Relaxed structures from a DFT study of Zr on Se's site in free-standing monolayer 1T-ZrSe2

They can include metastable forms and reference structures, such as a clean host or a free molecule. Learned potentials proposed many of the starting structures, and made any amorphous part.

A slab (Se71Zr37, net moment 4 μB), relaxed in r2SCAN+rVV10:
108
Lattice="22.7573 0 0 -11.3786 19.7084 0 0 0 19" pbc="T T F"
Se 2.011 1.106 7.706
Se 0.045 4.475 7.734
Se 11.394 17.133 7.716
Se 18.665 4.558 7.758
Se 5.774 1.128 7.946
Se 3.897 4.442 7.888
Se -1.953 7.736 7.932
Se 1.96 7.724 7.946
Se -7.557 17.434 7.927
Se 17.044 1.098 8.013
Se 16.964 7.727 8.027
Se -3.836 10.966 8.042
Se 0.009 10.981 8.005
Se 9.468 14.095 8.012
Se 13.288 14.112 8.013
Se -5.698 14.192 8.035
Se -1.896 14.24 8.035
Se -3.762 17.511 8.008
Se 7.569 17.529 7.99
Se 9.51 1.119 8.071
Se 13.262 1.12 8.084
Se 7.607 4.397 8.088
Se 11.36 4.393 8.127
Se 15.073 4.417 8.059
Se 5.714 7.664 8.079
Se 9.474 7.651 8.137
Se 13.226 7.664 8.129
Se 7.589 10.91 8.105
Se 11.365 10.889 8.115
Se 15.135 10.924 8.087
Se 3.826 10.962 8.062
Se 1.911 14.247 8.057
Se 5.697 14.222 8.059
Se 0.016 17.531 8.068
Se 3.797 17.523 8.056
Se 20.972 1.176 8.221
Zr -2.066 3.688 9.024
Zr -11.124 19.364 8.956
Zr 2.015 3.356 9.219
Zr 0.019 6.672 9.397
Zr 9.487 16.337 9.449
Zr -7.496 19.67 9.381
Zr 16.983 3.33 9.525
Zr 18.871 6.717 9.526
Zr -1.897 9.907 9.542
Zr 13.334 16.265 9.518
Zr -5.657 16.403 9.542
Zr 5.729 3.269 9.6
Zr 3.809 6.62 9.603
Zr 1.897 9.892 9.579
Zr -7.562 13.097 9.649
Zr 3.787 13.138 9.638
Zr 11.371 13.078 9.648
Zr -3.775 13.153 9.61
Zr 0.003 13.159 9.608
Zr -1.884 16.42 9.614
Zr 1.893 16.423 9.632
Zr 5.679 16.392 9.603
Zr -3.761 19.691 9.582
Zr 3.766 19.704 9.608
Zr 7.497 19.669 9.572
Zr 9.486 3.283 9.684
Zr 13.247 3.287 9.698
Zr 7.575 6.563 9.699
Zr 11.353 6.567 9.729
Zr 15.119 6.596 9.68
Zr 9.463 9.831 9.713
Zr 13.25 9.842 9.714
Zr -5.716 9.897 9.653
Zr 5.697 9.87 9.668
Zr 7.585 13.129 9.663
Zr 0 19.701 9.653
Zr 21.512 1.404 10.92
Se -1.868 5.416 10.937
Se -9.549 18.7 10.903
Se 3.633 2.172 10.952
Se 19.08 2.354 11.007
Se 1.803 5.346 10.958
Se 9.674 18.573 10.961
Se 17.1 5.487 11.13
Se -0.012 8.714 11.085
Se 11.389 15.344 11.1
Se 7.63 15.356 11.147
Se -5.751 18.63 11.084
Se 7.529 2.161 11.196
Se 11.364 2.173 11.248
Se 15.225 2.204 11.184
Se 5.625 5.439 11.191
Se 3.742 8.732 11.19
Se -3.762 8.761 11.165
Se 15.184 8.766 11.248
Se -1.888 12.036 11.17
Se 1.886 12.036 11.187
Se 5.669 12.041 11.227
Se -5.667 12.06 11.226
Se 9.479 12.056 11.247
Se 13.278 12.054 11.239
Se -3.802 15.346 11.165
Se 0.006 15.333 11.199
Se 3.817 15.343 11.196
Se -7.584 15.36 11.16
Se -1.917 18.61 11.196
Se 1.918 18.62 11.208
Se 5.732 18.635 11.194
Se 9.451 5.452 11.276
Se 13.28 5.469 11.274
Se 7.554 8.751 11.264
Se 11.366 8.756 11.294

A slab (Se71Zr37, charge +1, net moment 1 μB), relaxed in r2SCAN+rVV10:
108
Lattice="22.7573 0 0 -11.3786 19.7084 0 0 0 19" pbc="T T F"
Se 2.015 1.085 7.709
Se 0.052 4.49 7.708
Se 18.648 4.585 7.75
Se 11.397 17.144 7.756
Se 3.91 4.449 7.882
Se -1.964 7.727 7.95
Se -7.567 17.426 7.944
Se 5.778 1.127 7.957
Se 17.039 1.061 7.981
Se 15.056 4.426 8.033
Se 1.969 7.726 7.965
Se 0.008 10.978 8.029
Se 9.464 14.115 8.04
Se -3.764 17.508 8.021
Se 7.543 17.504 7.988
Se 9.511 1.112 8.066
Se 13.271 1.111 8.077
Se 7.6 4.402 8.083
Se 11.354 4.4 8.112
Se 5.714 7.669 8.088
Se 9.475 7.663 8.142
Se 13.228 7.675 8.125
Se 16.981 7.736 8.051
Se 7.589 10.921 8.121
Se 11.362 10.905 8.128
Se 15.139 10.93 8.115
Se -3.843 10.961 8.066
Se 3.823 10.965 8.076
Se 13.292 14.123 8.051
Se -5.703 14.182 8.063
Se -1.893 14.233 8.058
Se 1.913 14.238 8.075
Se 5.702 14.221 8.086
Se 0.014 17.526 8.07
Se 3.795 17.516 8.065
Se 20.983 1.167 8.228
Zr -2.064 3.669 8.987
Zr -11.135 19.374 8.995
Zr 2.012 3.354 9.178
Zr 0.01 6.662 9.396
Zr -7.507 19.67 9.387
Zr 17.038 3.3 9.478
Zr -5.657 16.403 9.549
Zr 9.485 16.398 9.49
Zr 11.385 0.001 9.645
Zr 15.164 0.011 9.603
Zr 5.734 3.271 9.602
Zr 3.808 6.614 9.609
Zr 18.86 6.683 9.564
Zr -1.899 9.893 9.553
Zr 1.906 9.887 9.591
Zr -3.785 13.144 9.627
Zr 0.008 13.158 9.622
Zr 13.322 16.279 9.562
Zr -1.875 16.42 9.617
Zr 1.913 16.432 9.636
Zr 5.698 16.415 9.613
Zr -3.762 19.699 9.581
Zr 7.518 19.669 9.589
Zr 9.511 3.293 9.666
Zr 13.29 3.285 9.67
Zr 7.582 6.567 9.689
Zr 11.363 6.569 9.712
Zr 15.128 6.57 9.662
Zr 9.473 9.844 9.717
Zr 13.25 9.842 9.724
Zr 5.712 9.877 9.677
Zr 17.028 9.88 9.689
Zr 3.799 13.146 9.657
Zr 11.356 13.105 9.666
Zr 15.173 13.095 9.686
Zr 7.595 13.157 9.679
Zr 21.5 1.472 10.946
Se 3.622 2.181 10.936
Se 1.804 5.328 10.941
Se -1.845 5.386 10.929
Se -9.527 18.701 10.929
Se 19.06 2.365 10.951
Se 9.685 18.618 10.957
Se 17.084 5.47 11.133
Se -0.015 8.703 11.088
Se 11.387 15.346 11.139
Se -5.744 18.629 11.08
Se 7.531 2.16 11.183
Se 11.364 2.176 11.226
Se 15.218 2.207 11.164
Se 5.632 5.439 11.184
Se 3.741 8.725 11.191
Se -3.762 8.752 11.179
Se -1.887 12.027 11.174
Se 1.886 12.031 11.194
Se 5.671 12.039 11.236
Se -5.666 12.059 11.243
Se -3.803 15.347 11.171
Se -0.001 15.331 11.196
Se 3.808 15.348 11.205
Se -7.575 15.361 11.177
Se 7.624 15.363 11.175
Se -1.913 18.613 11.185
Se 1.92 18.621 11.198
Se 5.732 18.642 11.204
Se 9.458 5.451 11.261
Se 13.283 5.463 11.254
Se 7.556 8.748 11.266
Se 11.361 8.748 11.292
Se 15.173 8.753 11.255
Se 13.273 12.049 11.256
Se 9.479 12.058 11.26

A slab (Se71Zr37, charge +1, net moment 1 μB), relaxed in r2SCAN+rVV10:
108
Lattice="22.7573 0 0 -11.3786 19.7084 0 0 0 19" pbc="T T F"
Se -0.401 4.677 7.419
Se 20.805 1.077 7.754
Se 4.252 4.542 7.757
Se 18.686 4.53 7.891
Se 16.96 1.139 8.004
Se 5.76 1.06 8.121
Se 1.947 7.605 8.056
Se -2.054 7.776 8.061
Se 11.424 17.287 8.056
Se 7.593 17.406 8.051
Se 3.773 17.48 8.112
Se 9.527 1.115 8.195
Se 13.249 1.138 8.166
Se 1.974 1.246 8.229
Se 7.75 4.446 8.216
Se 15.1 4.476 8.212
Se 5.81 7.705 8.229
Se -0.027 10.933 8.182
Se 3.856 10.901 8.219
Se 5.725 14.149 8.217
Se -1.924 14.2 8.248
Se 1.901 14.183 8.188
Se -3.785 17.481 8.22
Se -0.003 17.498 8.184
Zr 1.851 3.84 8.31
Se 11.419 4.461 8.288
Se 16.967 7.752 8.268
Se -3.86 10.969 8.298
Se -5.726 14.207 8.343
Se 9.514 14.165 8.305
Se -7.567 17.486 8.259
Se 9.527 7.715 8.384
Se 13.246 7.741 8.394
Se 7.632 10.917 8.359
Se 11.389 10.975 8.444
Se 15.124 10.988 8.422
Se 13.284 14.241 8.409
Zr 20.614 3.4 9.062
Zr 11.229 19.565 9.215
Zr -0.141 6.631 9.417
Zr 7.507 19.691 9.419
Zr 5.823 3.256 9.625
Zr 3.915 6.555 9.606
Zr 3.773 19.691 9.643
Zr 16.976 3.283 9.665
Zr 18.871 6.65 9.709
Zr 1.9 9.813 9.669
Zr 1.897 16.4 9.724
Zr 5.667 16.404 9.663
Zr -3.694 19.678 9.74
Zr 0.034 19.692 9.747
Zr 9.54 3.285 9.819
Zr 13.257 3.292 9.806
Zr -1.925 9.892 9.781
Zr 0.009 13.119 9.768
Zr 3.785 13.115 9.77
Zr -5.657 16.432 9.836
Zr -1.87 16.393 9.782
Zr 9.444 16.378 9.758
Zr -7.411 19.682 9.759
Zr 7.657 6.572 9.894
Zr 15.145 6.591 9.895
Zr 5.706 9.849 9.897
Zr 17.022 9.912 9.935
Zr 7.583 13.123 9.883
Zr -3.8 13.152 9.884
Zr -9.487 16.526 9.881
Zr 11.404 6.595 9.961
Zr 9.499 9.874 10.01
Zr 13.274 9.889 10.032
Zr -7.603 13.21 10.003
Zr 11.394 13.169 9.996
Se 1.719 4.89 10.694
Zr 1.625 2.094 10.792
Se 19.127 2.229 10.925
Se -1.841 5.256 10.938
Se 9.506 18.821 11.031
Se 5.763 18.664 11.144
Se 0.007 8.58 11.181
Se -9.671 18.979 11.163
Se 15.236 2.142 11.277
Se 7.62 2.183 11.294
Se 5.598 5.41 11.263
Se 17.123 5.42 11.307
Se 3.716 8.616 11.274
Se 1.893 11.953 11.298
Se 0.034 15.308 11.331
Se 3.811 15.335 11.289
Se 7.556 15.414 11.337
Se -1.86 18.614 11.332
Se 1.948 18.601 11.28
Se 4.101 2.149 11.368
Se 11.426 2.15 11.371
Se -3.75 8.686 11.372
Se -1.857 12.008 11.384
Se 5.646 12.046 11.416
Se -3.755 15.361 11.409
Se 11.327 15.476 11.43
Se -5.625 18.643 11.379
Se 9.472 5.434 11.466
Se 13.302 5.43 11.458
Se 7.543 8.73 11.496
Se 15.198 8.745 11.526
Se -5.654 12.066 11.505
Se 9.442 12.095 11.525
Se -7.597 15.451 11.472
Se 11.371 8.751 11.571
Se 13.265 12.107 11.581

A slab (Se71Zr37, charge +1, net moment 3 μB), relaxed in r2SCAN+rVV10:
108
Lattice="22.7573 0 0 -11.3786 19.7084 0 0 0 19" pbc="T T F"
Se 2.013 1.103 7.694
Se 0.044 4.479 7.717
Se 11.399 17.131 7.71
Se 18.666 4.564 7.756
Se 5.779 1.134 7.943
Se 3.908 4.449 7.877
Se -1.955 7.736 7.933
Se 1.97 7.725 7.942
Se -7.558 17.434 7.923
Se 17.041 1.099 8
Se 16.966 7.73 8.037
Se -3.839 10.966 8.047
Se 0.012 10.982 8.002
Se 9.472 14.093 8.013
Se 13.292 14.112 8.023
Se -5.7 14.189 8.045
Se -1.894 14.24 8.034
Se -3.761 17.516 8.005
Se 3.798 17.526 8.046
Se 7.565 17.526 7.974
Se 9.512 1.124 8.071
Se 13.265 1.127 8.079
Se 7.611 4.401 8.089
Se 11.364 4.4 8.132
Se 15.072 4.421 8.06
Se 5.72 7.667 8.082
Se 9.481 7.655 8.147
Se 13.229 7.669 8.143
Se 7.597 10.911 8.108
Se 11.37 10.89 8.126
Se 15.137 10.925 8.102
Se 3.83 10.961 8.057
Se 1.913 14.246 8.052
Se 5.705 14.219 8.053
Se 0.015 17.534 8.059
Se 20.975 1.177 8.216
Zr -11.13 19.364 8.944
Zr -2.065 3.683 9.011
Zr 2.02 3.358 9.19
Zr 0.024 6.671 9.382
Zr 9.486 16.343 9.439
Zr -7.501 19.677 9.368
Zr 16.986 3.326 9.519
Zr 18.871 6.707 9.531
Zr -1.897 9.902 9.537
Zr 13.327 16.271 9.522
Zr -5.66 16.407 9.534
Zr 15.148 -0.001 9.599
Zr 5.733 3.273 9.599
Zr 3.813 6.621 9.601
Zr 1.902 9.894 9.572
Zr 3.793 13.142 9.627
Zr -3.777 13.154 9.609
Zr 0.006 13.159 9.601
Zr -1.882 16.422 9.607
Zr 1.898 16.426 9.617
Zr 5.682 16.395 9.59
Zr -3.76 19.694 9.576
Zr 0.004 19.706 9.643
Zr 7.491 19.666 9.555
Zr 9.492 3.288 9.682
Zr 13.252 3.289 9.701
Zr 7.582 6.569 9.7
Zr 11.358 6.569 9.739
Zr 15.122 6.592 9.688
Zr 9.468 9.836 9.721
Zr 13.249 9.842 9.73
Zr 5.704 9.873 9.665
Zr 17.039 9.893 9.668
Zr 7.588 13.133 9.665
Zr 11.368 13.084 9.653
Zr 15.187 13.097 9.663
Zr 21.512 1.406 10.925
Se 3.623 2.174 10.935
Se 1.801 5.34 10.938
Se -1.86 5.408 10.925
Se 9.671 18.576 10.944
Se -9.554 18.707 10.893
Se 19.081 2.351 10.992
Se 17.101 5.481 11.131
Se -0.014 8.708 11.073
Se 7.628 15.362 11.14
Se 11.382 15.35 11.101
Se -5.756 18.631 11.068
Se 7.526 2.158 11.19
Se 11.361 2.167 11.244
Se 15.227 2.2 11.18
Se 5.621 5.437 11.185
Se 3.738 8.731 11.182
Se -3.759 8.755 11.165
Se -1.888 12.033 11.157
Se 1.886 12.036 11.177
Se 5.665 12.043 11.219
Se -5.667 12.062 11.229
Se 13.274 12.057 11.246
Se -3.807 15.347 11.157
Se 0.004 15.333 11.185
Se 3.813 15.345 11.182
Se -7.586 15.365 11.157
Se -1.919 18.61 11.185
Se 1.917 18.616 11.192
Se 5.734 18.636 11.185
Se 9.447 5.449 11.276
Se 13.281 5.466 11.281
Se 7.548 8.75 11.266
Se 11.363 8.756 11.306
Se 15.183 8.762 11.259
Se 9.476 12.06 11.253

A slab (Se71Zr37, charge +1, net moment 1 μB), relaxed in r2SCAN+rVV10:
108
Lattice="22.7573 0 0 -11.3786 19.7084 0 0 0 19" pbc="T T F"
Se 20.733 1.01 7.542
Se 1.985 1.135 7.796
Se 0.077 4.438 7.785
Se 18.771 4.48 7.894
Se 11.357 17.329 7.929
Se 16.954 1.122 7.985
Se 3.936 4.467 8.002
Se 7.566 17.41 7.999
Se 5.754 1.138 8.093
Se -1.936 7.68 8.088
Se 1.968 7.699 8.103
Se -7.592 17.473 8.078
Se 3.76 17.49 8.13
Se 9.493 1.126 8.197
Se 13.238 1.127 8.17
Se 7.619 4.423 8.227
Se 15.095 4.434 8.165
Se 5.742 7.681 8.238
Se 17.032 7.682 8.218
Se -3.829 10.939 8.225
Se -0.01 10.942 8.18
Se 3.825 10.941 8.22
Se -5.714 14.205 8.221
Se -1.918 14.215 8.206
Se 1.89 14.208 8.192
Se 5.705 14.185 8.198
Se 9.484 14.155 8.204
Se 13.266 14.193 8.227
Se -3.8 17.506 8.167
Se -0.021 17.519 8.181
Se 11.368 4.416 8.265
Se 9.502 7.683 8.317
Se 13.257 7.683 8.304
Se 7.609 10.931 8.29
Se 11.378 10.937 8.316
Se 15.148 10.932 8.294
Zr 22.708 0.034 9.042
Zr 20.832 3.231 9.01
Zr 2.026 3.36 9.28
Zr 7.53 19.676 9.309
Zr 3.782 -0.002 9.524
Zr -0.002 6.547 9.517
Zr 17.073 3.304 9.565
Zr 9.504 16.406 9.6
Zr 5.74 3.274 9.724
Zr 18.968 6.524 9.669
Zr 3.811 6.613 9.73
Zr -1.9 9.834 9.735
Zr 1.883 9.848 9.73
Zr -5.706 16.429 9.728
Zr 1.882 16.417 9.724
Zr 5.665 16.407 9.686
Zr 13.239 16.475 9.678
Zr -3.801 19.7 9.708
Zr 3.763 19.702 9.668
Zr 9.515 3.286 9.806
Zr 13.297 3.28 9.799
Zr 15.168 6.568 9.818
Zr 17.07 9.843 9.831
Zr 5.707 9.873 9.831
Zr -3.808 13.128 9.793
Zr -0.016 13.134 9.759
Zr 3.778 13.128 9.77
Zr 11.388 13.135 9.84
Zr -7.601 13.161 9.824
Zr 7.585 13.155 9.837
Zr -1.909 16.415 9.75
Zr -0.014 19.703 9.752
Zr 7.591 6.568 9.854
Zr 11.379 6.572 9.885
Zr 9.486 9.855 9.902
Zr 13.286 9.856 9.893
Se 19.125 2.17 10.983
Se -1.78 5.144 10.978
Se 9.551 18.822 11.009
Se -9.675 18.858 10.989
Se 3.617 2.212 11.071
Se 1.826 5.307 11.078
Se 5.814 18.692 11.111
Se 15.251 2.167 11.238
Se -0.005 8.631 11.219
Se -5.786 18.67 11.213
Se 7.532 2.166 11.314
Se 5.637 5.44 11.32
Se 17.147 5.378 11.259
Se -3.75 8.651 11.3
Se 3.744 8.716 11.331
Se -1.894 12.002 11.323
Se 1.884 12.019 11.318
Se -0.005 15.327 11.31
Se -7.644 15.415 11.299
Se -3.824 15.353 11.317
Se 3.807 15.361 11.294
Se 7.609 15.419 11.266
Se 11.341 15.456 11.281
Se -1.922 18.617 11.303
Se 1.928 18.616 11.282
Se 11.381 2.165 11.353
Se 9.473 5.446 11.415
Se 13.314 5.442 11.398
Se 15.199 8.731 11.418
Se 7.559 8.757 11.428
Se -5.685 12.046 11.377
Se 5.664 12.059 11.378
Se 9.48 12.089 11.42
Se 13.272 12.084 11.423
Zr 21.635 1.61 11.452
Se 11.382 8.755 11.458

A slab (Se71Zr37, charge +1, net moment 5 μB), relaxed in r2SCAN+rVV10:
108
Lattice="22.7573 0 0 -11.3786 19.7084 0 0 0 19" pbc="T T F"
Se 1.985 1.092 7.722
Se 0.039 4.458 7.725
Se 18.68 4.558 7.734
Se 11.391 17.183 7.732
Se 5.769 1.127 7.926
Se 3.903 4.443 7.862
Se -1.956 7.73 7.917
Se 1.962 7.718 7.925
Se -7.56 17.436 7.918
Se 9.507 1.122 8.044
Se 17.079 1.094 8.024
Se 15.063 4.428 8.027
Se 16.963 7.723 8.005
Se -3.836 10.963 8.013
Se 0.008 10.979 7.982
Se 3.828 10.958 8.042
Se 9.469 14.115 8.024
Se 13.273 14.114 8.004
Se -5.7 14.191 8.013
Se -1.894 14.237 8.007
Se 1.915 14.245 8.032
Se -3.764 17.512 7.984
Se 0.018 17.531 8.034
Se 3.806 17.527 8.038
Se 7.59 17.529 8.022
Se 13.268 1.119 8.054
Se 7.604 4.403 8.066
Se 11.355 4.399 8.099
Se 5.718 7.668 8.064
Se 9.471 7.658 8.122
Se 13.221 7.671 8.107
Se 7.591 10.918 8.097
Se 11.357 10.898 8.106
Se 15.128 10.924 8.065
Se 5.706 14.217 8.052
Se 20.963 1.155 8.254
Zr -2.07 3.704 9.012
Zr -11.101 19.35 9.007
Zr 2.042 3.37 9.205
Zr 0.021 6.681 9.375
Zr -7.478 19.672 9.375
Zr 16.939 3.35 9.492
Zr 18.858 6.724 9.514
Zr -1.901 9.903 9.52
Zr 9.473 16.279 9.489
Zr 13.353 16.254 9.513
Zr -5.651 16.397 9.521
Zr 15.133 0.001 9.592
Zr 5.745 3.273 9.586
Zr 3.811 6.624 9.586
Zr -5.715 9.902 9.626
Zr 1.897 9.897 9.552
Zr -7.558 13.094 9.626
Zr -3.776 13.149 9.584
Zr 3.785 13.141 9.614
Zr 0.001 13.156 9.579
Zr -1.883 16.417 9.58
Zr 1.892 16.422 9.602
Zr 5.669 16.389 9.59
Zr 7.484 19.649 9.612
Zr -3.755 19.689 9.555
Zr -0.002 19.701 9.617
Zr 9.487 3.286 9.656
Zr 13.231 3.292 9.67
Zr 7.578 6.565 9.685
Zr 11.349 6.57 9.71
Zr 15.108 6.613 9.662
Zr 9.467 9.827 9.709
Zr 13.252 9.842 9.695
Zr 5.692 9.859 9.653
Zr 7.57 13.098 9.667
Zr 11.384 13.062 9.66
Se 3.64 2.177 10.938
Se -1.864 5.409 10.924
Se 1.808 5.35 10.937
Se -9.526 18.677 10.922
Zr 21.433 1.423 10.962
Se 19.019 2.363 11.033
Se 9.658 18.572 11.031
Se 17.093 5.486 11.107
Se -0.013 8.711 11.064
Se -3.762 8.764 11.147
Se -1.884 12.037 11.141
Se -3.794 15.344 11.141
Se 11.4 15.345 11.105
Se -7.568 15.355 11.147
Se -5.739 18.628 11.065
Se 7.536 2.157 11.173
Se 11.362 2.169 11.22
Se 15.213 2.21 11.159
Se 5.625 5.438 11.171
Se 13.277 5.469 11.249
Se 3.739 8.734 11.171
Se 15.187 8.771 11.232
Se 1.882 12.034 11.161
Se 5.662 12.04 11.218
Se 9.477 12.05 11.247
Se -5.66 12.062 11.202
Se 13.291 12.053 11.231
Se 0.006 15.332 11.166
Se 3.806 15.339 11.178
Se 7.624 15.354 11.157
Se -1.913 18.607 11.163
Se 1.912 18.619 11.18
Se 5.703 18.621 11.201
Se 9.454 5.449 11.254
Se 7.549 8.749 11.252
Se 11.369 8.755 11.278

A slab (Se71Zr37, charge +2, net moment 2 μB), relaxed in HSE06:
108
Lattice="22.7534 0 0 -11.3767 19.705 0 0 0 19" pbc="T T F"
Se -0.424 4.693 7.419
Se 4.256 4.549 7.747
Se 20.802 1.076 7.765
Se 18.696 4.534 7.914
Se 16.959 1.146 8.01
Se 1.944 7.609 8.043
Se 11.431 17.277 8.043
Se 7.589 17.404 8.046
Se 5.734 1.059 8.129
Se -2.058 7.78 8.076
Se 3.771 17.484 8.107
Se 9.518 1.117 8.191
Se 13.245 1.144 8.168
Se 1.955 1.251 8.232
Se 7.738 4.443 8.22
Se 15.105 4.473 8.228
Se 5.808 7.704 8.219
Se -0.035 10.934 8.178
Se 3.853 10.902 8.205
Se 5.722 14.149 8.205
Se -1.932 14.198 8.246
Se 1.896 14.184 8.179
Se -3.791 17.482 8.216
Se -0.009 17.498 8.181
Zr 1.839 3.85 8.288
Se 11.416 4.46 8.292
Se 16.965 7.75 8.285
Se 7.635 10.918 8.346
Se -3.865 10.965 8.311
Se 9.521 14.152 8.298
Se -7.572 17.486 8.275
Se 9.527 7.717 8.377
Se 13.249 7.739 8.402
Se 15.123 10.988 8.437
Se -5.729 14.197 8.353
Se 13.283 14.246 8.421
Se 11.394 10.973 8.451
Zr 20.63 3.401 9.088
Zr 11.218 19.528 9.212
Zr -0.13 6.627 9.415
Zr 7.506 19.693 9.41
Zr 5.792 3.258 9.622
Zr 3.902 6.548 9.599
Zr 3.773 19.686 9.643
Zr 16.979 3.285 9.677
Zr 18.877 6.64 9.721
Zr 1.901 9.815 9.653
Zr 1.893 16.396 9.709
Zr 5.659 16.4 9.653
Zr 9.422 16.363 9.734
Zr -3.695 19.68 9.732
Zr 0.034 19.693 9.738
Zr 9.524 3.286 9.814
Zr 13.253 3.292 9.809
Zr -1.923 9.887 9.784
Zr 0.009 13.114 9.759
Zr 3.783 13.113 9.753
Zr -5.654 16.429 9.828
Zr -1.87 16.393 9.773
Zr -7.425 19.683 9.776
Zr 7.648 6.572 9.878
Zr 15.143 6.589 9.906
Zr 5.699 9.841 9.871
Zr 17.03 9.9 9.946
Zr 7.572 13.111 9.868
Zr -3.795 13.152 9.884
Zr -9.476 16.489 9.891
Zr 11.399 6.588 9.956
Zr 9.493 9.867 9.998
Zr 13.268 9.882 10.038
Zr -7.592 13.184 10.014
Zr 11.383 13.16 10.001
Zr 1.615 2.113 10.737
Se 1.742 4.919 10.665
Se 19.128 2.219 10.928
Se -1.829 5.264 10.949
Se 9.505 18.791 11.022
Se 5.764 18.657 11.134
Se 0.016 8.585 11.17
Se -9.687 18.981 11.164
Se 15.234 2.14 11.273
Se 7.611 2.183 11.28
Se 5.598 5.417 11.252
Se 17.126 5.415 11.315
Se 3.721 8.621 11.254
Se 1.897 11.951 11.282
Se 0.037 15.309 11.315
Se 3.811 15.33 11.27
Se 7.556 15.408 11.318
Se -1.863 18.612 11.319
Se 1.946 18.595 11.265
Se 11.419 2.146 11.357
Se 4.1 2.151 11.37
Se -3.744 8.688 11.377
Se -1.85 12.011 11.376
Se 5.645 12.042 11.394
Se -3.752 15.359 11.398
Se 11.32 15.471 11.414
Se -5.619 18.634 11.372
Se 9.468 5.433 11.451
Se 13.297 5.427 11.458
Se 7.541 8.729 11.474
Se 15.197 8.739 11.525
Se -5.649 12.062 11.512
Se 9.435 12.089 11.515
Se -7.594 15.449 11.467
Se 11.366 8.747 11.561
Se 13.263 12.096 11.581

A slab (Se71Zr37, charge +2), relaxed in HSE06:
108
Lattice="22.7534 0 0 -11.3767 19.705 0 0 0 19" pbc="T T F"
Se -0.393 4.65 7.422
Se 4.28 4.567 7.733
Se 20.841 1.108 7.784
Se 18.621 4.572 7.827
Se 16.963 1.139 7.972
Se -2.054 7.774 8.048
Se 5.76 1.073 8.072
Se 9.533 1.115 8.145
Se 13.25 1.143 8.123
Se 1.944 7.571 8.068
Se 11.421 17.259 8.078
Se 7.606 17.398 8.057
Se 0.004 17.479 8.142
Se 3.786 17.465 8.084
Se 1.96 1.269 8.227
Se 7.754 4.458 8.202
Se 15.079 4.488 8.186
Se 5.819 7.708 8.244
Se 16.939 7.76 8.247
Se -0.018 10.917 8.171
Se 3.86 10.884 8.23
Se 5.733 14.137 8.223
Se -1.922 14.183 8.219
Se 1.911 14.164 8.171
Se -7.574 17.467 8.241
Se -3.783 17.468 8.168
Zr 1.895 3.856 8.284
Se 11.416 4.479 8.261
Se -3.863 10.962 8.287
Se -5.725 14.195 8.326
Se 9.51 14.166 8.331
Se 9.514 7.721 8.392
Se 13.23 7.752 8.388
Se 7.627 10.916 8.382
Se 15.114 10.989 8.416
Se 13.272 14.234 8.418
Se 11.375 10.979 8.462
Zr 20.513 3.457 8.997
Zr 11.245 19.541 9.227
Zr -0.161 6.614 9.403
Zr 7.511 19.691 9.401
Zr 5.858 3.24 9.591
Zr 16.933 3.279 9.63
Zr 3.94 6.546 9.598
Zr 3.769 19.674 9.593
Zr 3.952 0.001 9.704
Zr 18.832 6.681 9.685
Zr 1.902 9.797 9.671
Zr 0.012 13.104 9.745
Zr -1.865 16.38 9.737
Zr 1.9 16.387 9.686
Zr 5.674 16.402 9.653
Zr -3.697 19.649 9.676
Zr 0.035 19.677 9.685
Zr 9.549 3.269 9.77
Zr 13.245 3.29 9.766
Zr -1.927 9.894 9.761
Zr 3.787 13.111 9.766
Zr -5.662 16.443 9.8
Zr 9.444 16.374 9.786
Zr 7.667 6.578 9.91
Zr 15.127 6.599 9.882
Zr 5.701 9.851 9.918
Zr 17.01 9.934 9.921
Zr 7.583 13.12 9.902
Zr -3.803 13.161 9.86
Zr -9.483 16.55 9.881
Zr 11.399 6.595 9.956
Zr 9.498 9.883 10.027
Zr 13.267 9.895 10.031
Zr -7.607 13.224 9.992
Zr 11.397 13.179 10.012
Se 1.694 4.838 10.681
Zr 1.711 2.084 10.799
Se 19.096 2.254 10.877
Se -1.883 5.246 10.899
Se 9.497 18.834 11.027
Se 5.755 18.672 11.115
Se -9.645 18.973 11.147
Se 15.223 2.136 11.234
Se 7.643 2.171 11.245
Se 5.601 5.382 11.248
Se -0.004 8.561 11.161
Se 1.95 18.595 11.225
Se 11.426 2.132 11.317
Se 17.109 5.418 11.271
Se 3.716 8.6 11.272
Se -3.75 8.689 11.35
Se 1.889 11.943 11.284
Se 0.039 15.307 11.29
Se 3.806 15.335 11.265
Se 7.545 15.415 11.345
Se -5.595 18.641 11.317
Se -1.853 18.608 11.273
Se 4.168 2.101 11.36
Se 9.483 5.409 11.443
Se 13.298 5.415 11.435
Se -1.85 12.004 11.355
Se 5.639 12.045 11.425
Se -3.74 15.359 11.366
Se 11.333 15.473 11.441
Se 7.546 8.718 11.505
Se 15.197 8.743 11.506
Se -5.644 12.063 11.49
Se 9.442 12.089 11.541
Se -7.569 15.455 11.45
Se 11.378 8.744 11.567
Se 13.276 12.104 11.578
